Relaxed surfaces of Sc3Ti2S10Cs3 (Cm)

Miller indices refer to the conventional cell with roughly a = 31.8 Å, b = 3.6 Å, c = 12.0 Å, beta = 135.1°. A slab's termination, or an adsorbate's site, needn't be the most stable one. Unless it was free, the lattice is the bulk crystal's, which may come from another functional.

A (001) slab (12 Cs, 40 S, 12 Sc and 8 Ti atoms), relaxed in r2SCAN+rVV10 with the first 36 atoms held:
72
Lattice="7.3812 0 0 1.8453 15.6317 0 0 0 32.9615" pbc="T T F"
Sc 3.691 0.019 12.397
Sc 7.381 0.019 12.397
Ti 3.691 6.24 12.381
Ti 7.381 6.24 12.381
Ti 1.845 9.45 12.393
Ti 5.536 9.45 12.393
Sc 3.691 12.526 12.408
Sc 7.381 12.526 12.408
S 3.691 4.363 13.735
S 7.381 4.363 13.735
S 1.845 7.293 13.664
S 5.536 7.293 13.664
S 1.845 1.132 13.798
S 5.536 1.132 13.798
S 3.691 10.278 13.819
S 7.381 10.278 13.819
S 1.845 13.516 13.836
S 5.536 13.516 13.836
Cs 3.691 2.121 16.431
Cs 7.381 2.121 16.431
Cs 3.691 7.94 16.491
Cs 7.381 7.94 16.491
Cs 3.691 12.696 16.53
Cs 7.381 12.696 16.53
S 3.691 10.491 19.104
S 7.381 10.491 19.104
S 3.691 4.04 19.249
S 7.381 4.04 19.249
S 1.845 7.279 19.211
S 5.536 7.279 19.211
S 1.845 13.789 19.199
S 5.536 13.789 19.199
S 1.845 1.11 19.323
S 5.536 1.11 19.323
Sc 1.845 11.498 20.524
Sc 5.536 11.498 20.524
Cs 5.589 9.242 8.543
Cs 1.844 15.459 8.526
Cs 3.646 4.261 8.565
S 3.69 2.135 10.887
S 7.382 2.175 10.856
S 5.543 5.439 10.937
S 1.832 5.433 10.959
S 1.845 11.286 10.991
S 5.536 11.32 11.002
S 3.703 14.554 10.965
S 7.368 14.554 10.965
S 3.691 8.38 11.085
S 7.388 8.381 11.101
Sc 1.839 3.149 12.295
Sc 5.541 3.149 12.289
Ti 3.555 2.161 20.611
Sc 5.532 5.257 20.632
Ti 3.764 14.555 20.587
Ti 7.463 14.643 20.64
Ti 7.26 2.2 20.651
Sc 1.843 5.263 20.687
Sc 3.69 8.377 20.651
Sc 7.382 8.38 20.651
S 3.722 0.028 21.897
S 7.362 0.028 21.906
S 7.388 12.725 21.949
S 1.863 9.503 22.036
S 5.522 9.499 22.048
S 3.702 12.74 21.994
S 1.843 3.003 22.074
S 5.537 3 22.068
S 3.686 6.235 22.089
S 7.383 6.246 22.101
Cs 1.859 0.61 24.391
Cs 7.408 10.596 24.389
Cs 5.512 5.29 24.514

A (010) slab (18 Cs, 60 S, 18 Sc and 12 Ti atoms), relaxed in r2SCAN+rVV10 with the first 36 atoms held:
108
Lattice="11.7359 0 0 1.2137 21.9539 0 0 0 25.6065" pbc="T T F"
S 7.672 2.093 11.881
Cs 3.19 2.642 11.881
S 11.275 2.574 11.881
Ti 7.286 4.375 11.881
Cs 11.512 5.955 11.881
S 3.402 6.187 11.881
S 6.671 6.808 11.881
Sc 2.792 8.769 11.881
S 10.535 10.756 11.881
S 2.357 11.219 11.881
Sc 10.168 13.247 11.881
S 6.243 15.178 11.881
S 9.467 15.798 11.881
Ti 5.599 17.597 11.881
S 1.692 19.426 11.881
S 5.244 19.894 11.881
Cs 8.588 20.553 11.881
Sc 12.918 21.95 11.881
S 1.75 0.242 13.726
Sc 9.561 2.27 13.726
S 5.636 4.201 13.726
S 8.86 4.822 13.726
Ti 4.992 6.621 13.726
S 1.085 8.449 13.726
S 4.637 8.918 13.726
Cs 7.982 9.576 13.726
Sc 12.311 10.973 13.726
S 8.279 13.069 13.726
Cs 3.797 13.619 13.726
S 11.882 13.551 13.726
Ti 7.893 15.352 13.726
Cs 12.119 16.932 13.726
S 4.009 17.164 13.726
S 7.278 17.785 13.726
Sc 3.399 19.746 13.726
S 11.142 21.733 13.726
Cs 11.29 5.934 7.657
Cs 8.484 20.809 7.726
S 7.728 2.533 7.798
Cs 3.269 2.73 7.766
S 5.243 19.45 7.86
S 6.605 6.523 7.984
S 2.348 10.93 7.958
S 10.549 10.954 7.984
S 1.727 19.724 7.971
S 11.402 2.479 8.054
S 6.244 15.411 8.068
S 9.519 15.633 8.237
S 3.195 6.191 8.387
Sc 0.035 0.067 8.452
Sc 2.804 8.698 8.477
Sc 10.115 13.219 8.483
Ti 7.227 4.505 8.679
Ti 5.656 17.453 8.736
Cs 8.194 9.285 9.618
Cs 4.478 12.901 9.617
Cs 12.153 17.031 9.636
Sc 12.319 10.983 9.834
Sc 3.379 19.721 9.849
Sc 9.648 2.345 9.892
Ti 7.992 15.384 9.896
S 1.879 0.254 10.017
Ti 4.862 6.53 9.974
S 0.971 8.436 10.028
S 4.708 8.892 10.023
S 11.936 13.539 10.047
S 11.074 21.79 9.951
S 5.531 4.127 10.138
S 8.966 4.878 10.118
S 8.207 13.032 10.059
S 3.915 17.13 10.196
S 7.397 17.823 10.163
S 3.308 6.153 15.41
S 6.79 6.846 15.444
S 7.601 2.055 15.548
S 6.138 15.104 15.469
S 9.573 15.854 15.488
S 11.329 2.563 15.559
S 2.486 11.231 15.589
Ti 5.469 17.507 15.632
S 1.578 19.413 15.579
S 5.315 19.869 15.583
Ti 7.385 4.407 15.711
S 10.467 10.813 15.656
Sc 10.255 13.322 15.715
Sc 11.712 0.007 15.772
Sc 2.773 8.744 15.757
Cs 3.871 1.925 15.99
Cs 11.546 6.054 15.971
Cs 8.801 20.262 15.988
Ti 5.049 6.476 16.871
Ti 7.834 15.482 16.928
Sc 9.508 2.242 17.123
Sc 3.411 19.675 17.13
Sc 0.641 11.044 17.154
S 3.802 17.168 17.22
S 8.912 4.656 17.369
S 5.637 4.434 17.539
S 1.12 8.747 17.635
S 12.009 13.456 17.553
S 7.211 17.5 17.623
S 2.954 21.907 17.648
S 11.156 21.93 17.622
S 4.636 8.473 17.747
S 8.335 13.51 17.809
Cs 3.876 13.707 17.841
Cs 7.877 9.832 17.881
Cs 11.897 16.911 17.95

A (51-3) slab (12 Cs, 40 S, 12 Sc and 8 Ti atoms), relaxed in r2SCAN+rVV10 with the first 36 atoms held:
72
Lattice="11.1475 0 0 -2.4716 15.9439 0 0 0 25.1774" pbc="T T F"
Cs 4.685 1.396 10.865
S 3.648 6.468 11.041
S 5.177 9.63 11.018
S 1.853 3.202 11.098
S 6.837 12.667 11.14
S -2.461 15.896 11.13
Sc 10.542 2.446 11.234
Sc 1.138 5.629 11.241
Ti 4.61 12.038 11.213
Sc 6.253 15.249 11.172
S 8.027 1.74 11.311
S 9.898 4.939 11.333
S 0.587 8.183 11.305
Ti 2.829 8.792 11.255
S 2.248 11.219 11.429
S 3.779 14.349 11.436
Cs 7.15 6.854 11.484
Cs -0.855 12.984 11.637
Cs 4.074 3.864 13.54
S 3.037 8.936 13.716
S 4.566 12.098 13.693
Sc 8.114 1.773 13.847
S 10.547 2.421 13.805
S 1.242 5.67 13.773
S 6.226 15.136 13.815
Sc 9.932 4.914 13.909
Sc 0.527 8.098 13.916
Ti 2.218 11.26 13.93
Ti 3.999 14.506 13.888
S 7.416 4.208 13.986
S 9.287 7.407 14.008
S -0.024 10.651 13.98
S 5.64 0.873 14.111
S 1.637 13.687 14.104
Cs 6.539 9.322 14.159
Cs -1.466 15.452 14.312
Cs 2.744 14.709 7.804
S 7.135 10.329 7.906
S 5.537 7.375 8.048
S 2.48 0.803 8.195
Cs 7.835 4.262 8.366
Cs -0.525 9.967 8.41
S -1.827 13.375 8.35
S 4.281 4.164 8.459
S 1.278 5.745 8.541
S 10.604 2.395 8.62
Sc 1.847 3.158 8.649
S 6.269 15.158 8.594
Ti 5.125 9.601 8.733
Sc 6.968 12.748 8.655
Sc -2.297 15.86 8.669
Ti 3.54 6.29 8.765
S 2.799 8.883 8.814
S 4.383 11.958 8.825
S 4.001 14.44 16.306
Ti 5.762 1.036 16.398
Sc 7.388 4.266 16.426
S 2.389 11.357 16.358
Ti 1.654 13.649 16.38
S 9.828 4.948 16.541
Sc 9.156 7.434 16.47
S 0.508 8.191 16.497
Sc -0.198 10.589 16.452
S 8.035 1.643 16.559
Cs 3.423 6.543 16.748
Cs 6.98 12.829 16.749
S 5.013 3.16 16.791
S 6.799 6.622 16.79
S 8.654 9.887 16.869
S -0.518 13.095 16.917
Cs 0.486 2.274 17.177
S 1.334 15.882 17.191
